Relaxed structures: P4mm BaTiO3(110) on Fd-3m Si(110)

1 cell of BaTiO3(110) on 1 of Si(110), with [001] along [1-10]; the film is strained by −3.4% and −4.9% in the plane and +2.8% along its normal. The learned potential PET-MAD placed the film on the substrate, for up to three pairs of terminations. DFT then relaxed up to 6 Å on each side of the interface, with the rest of the substrate held and the rest of the film rigid, and the same atoms of each slab alone.

The interface (7 Ba, 2 H, 21 O, 24 Si and 7 Ti atoms), relaxed in r2SCAN+rVV10:
61
Lattice="3.8403 0 0 0 5.431 0 0 0 57.6" pbc="T T F"
H 0.008 2.223 6.884
H 1.932 4.58 6.883
Si 1.927 0.02 8.099
Si 0.008 1.355 8.1
Si 0.006 2.723 10
Si 1.927 4.077 9.998
Si 1.922 0.004 11.913
Si 0.004 1.359 11.912
Si 0 2.716 13.827
Si 1.92 4.073 13.827
Si 1.92 0 15.747
Si 0 1.358 15.747
Si 0 2.716 17.667
Si 1.92 4.073 17.667
Si 1.92 0 19.587
Si 0 1.358 19.587
Si 0 2.716 21.507
Si 1.92 4.073 21.507
Si 1.92 0 23.427
Si 0 1.358 23.427
Si 3.84 2.714 25.332
Si 1.919 4.075 25.376
Si 1.919 0.008 27.302
Si 3.839 1.368 27.258
Si 3.839 2.659 29.171
Si 1.919 3.999 29.203
O 1.923 4.783 30.704
Ba 0.004 0.828 31.946
O 0.005 3.509 32.21
Ti 1.921 3.643 32.329
O 1.926 2.151 33.495
O 1.925 4.932 33.563
O 0.005 0.857 35.001
Ti 1.922 0.889 35.09
Ba 0.002 3.578 35.076
O 1.925 2.23 36.452
O 1.927 4.945 36.461
Ba 3.837 0.874 37.949
O 0.016 3.592 37.949
Ti 1.9 3.587 37.947
O 1.927 2.233 39.391
O 1.929 4.948 39.398
O 0.016 0.877 40.839
Ti 1.9 0.871 40.837
Ba 3.837 3.589 40.839
O 1.929 2.232 42.288
O 1.927 4.949 42.281
Ba 3.837 0.874 43.729
O 0.016 3.592 43.729
Ti 1.9 3.587 43.727
O 1.927 2.233 45.171
O 1.929 4.948 45.178
O 0.008 0.867 46.62
Ti 1.917 0.961 46.627
Ba 0.002 3.619 46.587
O 1.925 4.936 48.033
O 1.928 2.161 48.078
Ti 1.924 3.793 49.428
O 0.008 3.437 49.56
Ba 0.006 0.883 49.68
O 1.928 4.971 50.729

The strained slab of P4mm BaTiO3(110) alone (7 Ba, 21 O and 7 Ti atoms), relaxed in r2SCAN+rVV10:
35
Lattice="3.8403 0 0 0 5.431 0 0 0 33.6" pbc="T T F"
O 1.925 4.935 6.92
Ba 0.005 0.84 7.973
O 0.005 3.393 8.082
Ti 1.925 3.747 8.206
O 1.926 2.112 9.556
O 1.925 4.884 9.615
O 0.006 0.821 11.022
Ti 1.921 0.915 11.018
Ba 0.002 3.569 11.041
O 1.927 2.198 12.448
O 1.928 4.9 12.483
Ba 3.837 0.858 13.908
O 0.016 3.577 13.908
Ti 1.9 3.571 13.907
O 1.927 2.218 15.35
O 1.929 4.932 15.357
O 0.016 0.861 16.798
Ti 1.9 0.856 16.797
Ba 3.837 3.574 16.798
O 1.929 2.217 18.247
O 1.927 4.933 18.24
Ba 3.837 0.858 19.688
O 0.016 3.577 19.688
Ti 1.9 3.571 19.687
O 1.927 2.218 21.13
O 1.929 4.932 21.137
Ba 0.002 3.604 22.546
O 0.008 0.851 22.579
Ti 1.917 0.945 22.586
O 1.928 2.146 24.037
O 1.925 4.92 23.992
Ti 1.924 3.777 25.387
O 0.008 3.421 25.519
Ba 0.006 0.868 25.639
O 1.928 4.955 26.688
